Relaxed crystal structures

Ba6Pd2O (C2/c), relaxed in r2SCAN:
{"group": "C2/c", "cell": {"a": 14.182, "b": 19.352, "c": 6.574, "beta": 116.15}, "sites": [["Ba", "8f", 0.1099, 0.2474, 0.0833], ["Ba", "8f", 0.1187, 0.096, 0.6543], ["Ba", "8f", 0.1206, 0.4243, 0.5985], ["Pd", "8f", 0.1296, 0.4104, 0.1011], ["O", "4e", 0, 0.8269, 0.25]]}

GdPd2O4 (I41/a), relaxed in r2SCAN:
{"group": "I4_1/a", "origin": 2, "cell": {"a": 5.789, "c": 10.089}, "sites": [["Gd", "4a", 0, 0.25, 0.125], ["Pd", "8d", 0, 0, 0.5], ["O", "16f", 0.1537, 0.0556, 0.3237]]}
